Relaxed surfaces of SbZr2Te2K (P-3m1)

Miller indices refer to the conventional cell with roughly a = 4.0 Å, c = 12.2 Å. A slab's termination, or an adsorbate's site, needn't be the most stable one. Unless it was free, the lattice is the bulk crystal's, which may come from another functional.

A (0001) slab (2 K, 2 Sb, 4 Te and 4 Zr atoms), relaxed in r2SCAN+rVV10:
12
Lattice="4.19 0 0 0 7.2573 0 0 0 27.0068" pbc="T T F"
K 0 7.192 8.044
Te 0 2.465 10.149
Te 2.095 6.002 10.255
Zr 2.095 1.286 11.919
Zr 0 4.762 11.953
Sb 0 7.251 13.432
Sb 2.095 3.635 13.575
Zr 0 2.343 15.088
Zr 2.095 6.124 15.053
Te 0 4.884 16.751
Te 2.095 1.163 16.858
K 2.095 3.694 18.963
